Relaxed crystal structures

BaAu6In4 (P-6), relaxed in r2SCAN:
{"group": "P-6", "cell": {"a": 7.848, "c": 4.626}, "sites": [["Ba", "1a", 0, 0, 0], ["Au", "3j", 0.4835, 0.0949, 0], ["Au", "3k", 0.1328, 0.4011, 0.5], ["In", "1c", "1/3", "2/3", 0], ["In", "3k", 0.4049, 0.2825, 0.5]]}

Nb6AuIn (Pm-3), relaxed in r2SCAN:
{"group": "Pm-3", "cell": {"a": 5.259}, "sites": [["Au", "1a", 0, 0, 0], ["In", "1b", 0.5, 0.5, 0.5], ["Nb", "6f", 0.2437, 0, 0.5]]}

Ti6AuIn (Pm-3), relaxed in r2SCAN:
{"group": "Pm-3", "cell": {"a": 5.16}, "sites": [["Au", "1a", 0, 0, 0], ["In", "1b", 0.5, 0.5, 0.5], ["Ti", "6f", 0.2437, 0, 0.5]]}

Nb6AuIn (F4132), relaxed in r2SCAN:
{"group": "F4_132", "cell": {"a": 10.517}, "sites": [["Au", "8a", 0, 0, 0], ["In", "8b", 0.5, 0.5, 0.5], ["Nb", "48g", 0.125, -0.0008, 0.2508]]}

Nb6AuIn (Pmna), relaxed in r2SCAN:
{"group": "Pmna", "cell": {"a": 5.241, "b": 7.445, "c": 7.463}, "sites": [["Au", "2a", 0, 0, 0], ["In", "2c", 0.5, 0.5, 0], ["Nb", "4g", 0.25, 0.248, 0.25], ["Nb", "4h", 0, 0.37, 0.869], ["Nb", "4h", 0, 0.1219, 0.6197]]}

Ta6AuIn (F4132), relaxed in r2SCAN:
{"group": "F4_132", "cell": {"a": 10.501}, "sites": [["Au", "8a", 0, 0, 0], ["In", "8b", 0.5, 0.5, 0.5], ["Ta", "48g", 0.125, -0.0023, 0.2523]]}

Nb9AuIn (I4mm), relaxed in r2SCAN:
{"group": "I4mm", "cell": {"a": 3.35, "c": 35.894}, "sites": [["Au", "2a", 0, 0, 0], ["In", "2a", 0, 0, 0.5475], ["Nb", "2a", 0, 0, 0.0982], ["Nb", "2a", 0, 0, 0.6389], ["Nb", "2a", 0, 0, 0.1839], ["Nb", "2a", 0, 0, 0.7305], ["Nb", "2a", 0, 0, 0.2752], ["Nb", "2a", 0, 0, 0.82], ["Nb", "2a", 0, 0, 0.3668], ["Nb", "2a", 0, 0, 0.9114], ["Nb", "2a", 0, 0, 0.4536]]}

Zr6AuIn (F4132), relaxed in r2SCAN:
{"group": "F4_132", "cell": {"a": 11.139}, "sites": [["Au", "8a", 0, 0, 0], ["In", "8b", 0.5, 0.5, 0.5], ["Zr", "48g", 0.125, 0.0036, 0.2464]]}

BaLa5In2 (P4/mmm), relaxed in PBEsol:
{"group": "P4/mmm", "cell": {"a": 5.07, "c": 9.897}, "sites": [["Ba", "1c", 0.5, 0.5, 0], ["La", "1d", 0.5, 0.5, 0.5], ["In", "1a", 0, 0, 0], ["In", "1b", 0, 0, 0.5], ["La", "4i", 0, 0.5, 0.257]]}

BaLa5In2 (P4/mmm), relaxed in r2SCAN:
{"group": "P4/mmm", "cell": {"a": 5.139, "c": 20.812}, "sites": [["Ba", "2f", 0, 0.5, 0], ["In", "2g", 0, 0, 0.1382], ["La", "2h", 0.5, 0.5, 0.1403], ["La", "4i", 0, 0.5, 0.258], ["In", "2g", 0, 0, 0.3798], ["La", "2h", 0.5, 0.5, 0.3769], ["La", "2e", 0, 0.5, 0.5]]}

La4AuIn (P4/mmm), relaxed in PBEsol:
{"group": "P4/mmm", "cell": {"a": 5.006, "c": 13.917}, "sites": [["Au", "1a", 0, 0, 0], ["Au", "1c", 0.5, 0.5, 0], ["La", "4i", 0, 0.5, 0.141], ["In", "2g", 0, 0, 0.3208], ["La", "2h", 0.5, 0.5, 0.3254], ["La", "2e", 0, 0.5, 0.5]]}

Nb9AuIn (R3m), relaxed in PBEsol:
{"group": "R3m", "cell": {"a": 4.653, "c": 31.229}, "sites": [["Au", "3a", 0, 0, 0], ["Nb", "3a", 0, 0, 0.0924], ["In", "3a", 0, 0, 0.1852], ["Nb", "3a", 0, 0, 0.278], ["Nb", "3a", 0, 0, 0.3707], ["Nb", "3a", 0, 0, 0.4588], ["Nb", "3a", 0, 0, 0.5542], ["Nb", "3a", 0, 0, 0.6409], ["Nb", "3a", 0, 0, 0.7296], ["Nb", "3a", 0, 0, 0.8164], ["Nb", "3a", 0, 0, 0.9105]]}

Nb8AuIn (Cmmm), relaxed in r2SCAN:
{"group": "Cmmm", "cell": {"a": 15.6, "b": 4.845, "c": 4.839}, "sites": [["Au", "2a", 0, 0, 0], ["In", "2c", 0.5, 0, 0.5], ["Nb", "4g", 0.2008, 0, 0], ["Nb", "4g", 0.3989, 0, 0], ["Nb", "4h", 0.101, 0, 0.5], ["Nb", "4h", 0.3016, 0, 0.5]]}

La6AuIn2 (P-62m), relaxed in PBEsol:
{"group": "P-62m", "cell": {"a": 9.1, "c": 3.793}, "sites": [["Au", "1b", 0, 0, 0.5], ["In", "2c", "1/3", "2/3", 0], ["La", "3f", 0.2639, 0, 0], ["La", "3g", 0.6063, 0, 0.5]]}

BaLa6In (P4/mmm), relaxed in r2SCAN:
{"group": "P4/mmm", "cell": {"a": 5.274, "c": 21.443}, "sites": [["Ba", "2f", 0, 0.5, 0], ["In", "2g", 0, 0, 0.1341], ["La", "2h", 0.5, 0.5, 0.1338], ["La", "4i", 0, 0.5, 0.2482], ["La", "2g", 0, 0, 0.3753], ["La", "2h", 0.5, 0.5, 0.3743], ["La", "2e", 0, 0.5, 0.5]]}

Nb6AuIn (P4/mmm), relaxed in r2SCAN:
{"group": "P4/mmm", "cell": {"a": 4.829, "c": 6.283}, "sites": [["Au", "1a", 0, 0, 0], ["In", "1c", 0.5, 0.5, 0], ["Nb", "4i", 0, 0.5, 0.2646], ["Nb", "1b", 0, 0, 0.5], ["Nb", "1d", 0.5, 0.5, 0.5]]}

Nb9AuIn (I4mm), relaxed in r2SCAN:
{"group": "I4mm", "cell": {"a": 3.397, "c": 34.839}, "sites": [["Au", "2a", 0, 0, 0], ["Nb", "2a", 0, 0, 0.5447], ["Nb", "2a", 0, 0, 0.0896], ["Nb", "2a", 0, 0, 0.6351], ["Nb", "2a", 0, 0, 0.1786], ["In", "2a", 0, 0, 0.7274], ["Nb", "2a", 0, 0, 0.2765], ["Nb", "2a", 0, 0, 0.8186], ["Nb", "2a", 0, 0, 0.3655], ["Nb", "2a", 0, 0, 0.9116], ["Nb", "2a", 0, 0, 0.4546]]}
